Relaxed surfaces of Be3Rh3Pd2 (P4/mmm)

Miller indices refer to the conventional cell with roughly a = 2.7 Å, c = 12.0 Å. A slab's termination, or an adsorbate's site, needn't be the most stable one. Unless it was free, the lattice is the bulk crystal's, which may come from another functional.

A (001) slab (3 Be, 2 Pd and 3 Rh atoms, net moment 1.2 μB), relaxed in RPBE with the first 3 atoms held:
8
Lattice="2.7959 0 0 0 2.7959 0 0 0 24.7606" pbc="T T F"
Be 1.398 1.398 11.368
Rh 0 0 12.756
Be 1.398 1.398 14.088
Pd 0 0 7.221
Be 1.398 1.398 8.633
Rh 0 0 9.985
Pd 0 0 15.569
Rh 1.398 1.398 17.563

A (001) slab with N added as an adsorbate (12 Be, 1 N, 8 Pd and 12 Rh atoms, net moment 0.8 μB), relaxed in RPBE with the first 24 atoms held:
33
Lattice="5.5919 0 0 0 5.5919 0 0 0 24.7606" pbc="T T F"
Pd 0 0 5.971
Pd 2.796 0 5.971
Pd 0 2.796 5.971
Pd 2.796 2.796 5.971
Be 1.398 1.398 7.383
Be 4.194 1.398 7.383
Be 1.398 4.194 7.383
Be 4.194 4.194 7.383
Rh 0 0 8.735
Rh 2.796 0 8.735
Rh 0 2.796 8.735
Rh 2.796 2.796 8.735
Be 1.398 1.398 10.118
Be 4.194 1.398 10.118
Be 1.398 4.194 10.118
Be 4.194 4.194 10.118
Rh 0 0 11.506
Rh 2.796 0 11.506
Rh 0 2.796 11.506
Rh 2.796 2.796 11.506
Be 1.398 1.398 12.838
Be 4.194 1.398 12.838
Be 1.398 4.194 12.838
Be 4.194 4.194 12.838
Pd 0 0 14.249
Pd 2.796 0 14.31
Pd 0 2.796 14.31
Pd 2.796 2.796 14.392
Rh 1.392 1.392 16.391
Rh 4.2 1.392 16.391
Rh 1.392 4.2 16.391
Rh 4.2 4.2 16.391
N 0 0 16.831

A (001) slab with O added as an adsorbate (12 Be, 1 O, 8 Pd and 12 Rh atoms, net moment 2.7 μB), relaxed in RPBE with the first 24 atoms held:
33
Lattice="5.5919 0 0 0 5.5919 0 0 0 24.7606" pbc="T T F"
Pd 0 0 5.971
Pd 2.796 0 5.971
Pd 0 2.796 5.971
Pd 2.796 2.796 5.971
Be 1.398 1.398 7.383
Be 4.194 1.398 7.383
Be 1.398 4.194 7.383
Be 4.194 4.194 7.383
Rh 0 0 8.735
Rh 2.796 0 8.735
Rh 0 2.796 8.735
Rh 2.796 2.796 8.735
Be 1.398 1.398 10.118
Be 4.194 1.398 10.118
Be 1.398 4.194 10.118
Be 4.194 4.194 10.118
Rh 0 0 11.506
Rh 2.796 0 11.506
Rh 0 2.796 11.506
Rh 2.796 2.796 11.506
Be 1.398 1.398 12.838
Be 4.194 1.398 12.838
Be 1.398 4.194 12.838
Be 4.194 4.194 12.838
Pd 0.009 0 14.287
Pd 2.818 0 14.332
Pd 5.575 2.796 14.293
Pd 2.774 2.796 14.357
Rh 4.296 1.457 16.298
Rh 4.296 4.135 16.298
Rh 1.331 1.409 16.407
Rh 1.331 4.183 16.407
O 1.873 0 17.545

A (001) slab with O added as an adsorbate (12 Be, 1 O, 8 Pd and 12 Rh atoms, net moment 2.5 μB), relaxed in RPBE with the first 24 atoms held:
33
Lattice="5.5919 0 0 0 5.5919 0 0 0 24.7606" pbc="T T F"
Pd 0 0 5.971
Pd 2.796 0 5.971
Pd 0 2.796 5.971
Pd 2.796 2.796 5.971
Be 1.398 1.398 7.383
Be 4.194 1.398 7.383
Be 1.398 4.194 7.383
Be 4.194 4.194 7.383
Rh 0 0 8.735
Rh 2.796 0 8.735
Rh 0 2.796 8.735
Rh 2.796 2.796 8.735
Be 1.398 1.398 10.118
Be 4.194 1.398 10.118
Be 1.398 4.194 10.118
Be 4.194 4.194 10.118
Rh 0 0 11.506
Rh 2.796 0 11.506
Rh 0 2.796 11.506
Rh 2.796 2.796 11.506
Be 1.398 1.398 12.838
Be 4.194 1.398 12.838
Be 1.398 4.194 12.838
Be 4.194 4.194 12.838
Pd 0 0 14.271
Pd 2.796 0 14.31
Pd 0 2.796 14.31
Pd 2.796 2.796 14.347
Rh 1.425 1.425 16.362
Rh 4.167 1.425 16.362
Rh 1.425 4.167 16.362
Rh 4.167 4.167 16.362
O 0 0 17.132

A (001) slab (12 Be, 8 Pd and 12 Rh atoms, net moment 5 μB), relaxed in RPBE with the first 24 atoms held:
32
Lattice="5.5919 0 0 0 5.5919 0 0 0 24.7606" pbc="T T F"
Pd 0 0 5.971
Pd 2.796 0 5.971
Pd 0 2.796 5.971
Pd 2.796 2.796 5.971
Be 1.398 1.398 7.383
Be 4.194 1.398 7.383
Be 1.398 4.194 7.383
Be 4.194 4.194 7.383
Rh 0 0 8.735
Rh 2.796 0 8.735
Rh 0 2.796 8.735
Rh 2.796 2.796 8.735
Be 1.398 1.398 10.118
Be 4.194 1.398 10.118
Be 1.398 4.194 10.118
Be 4.194 4.194 10.118
Rh 0 0 11.506
Rh 2.796 0 11.506
Rh 0 2.796 11.506
Rh 2.796 2.796 11.506
Be 1.398 1.398 12.838
Be 4.194 1.398 12.838
Be 1.398 4.194 12.838
Be 4.194 4.194 12.838
Pd 0.001 0 14.323
Pd 2.797 0 14.326
Pd 2.796 2.796 14.325
Pd 5.591 2.796 14.323
Rh 1.395 1.396 16.317
Rh 4.198 1.4 16.32
Rh 1.395 4.196 16.317
Rh 4.198 4.191 16.32
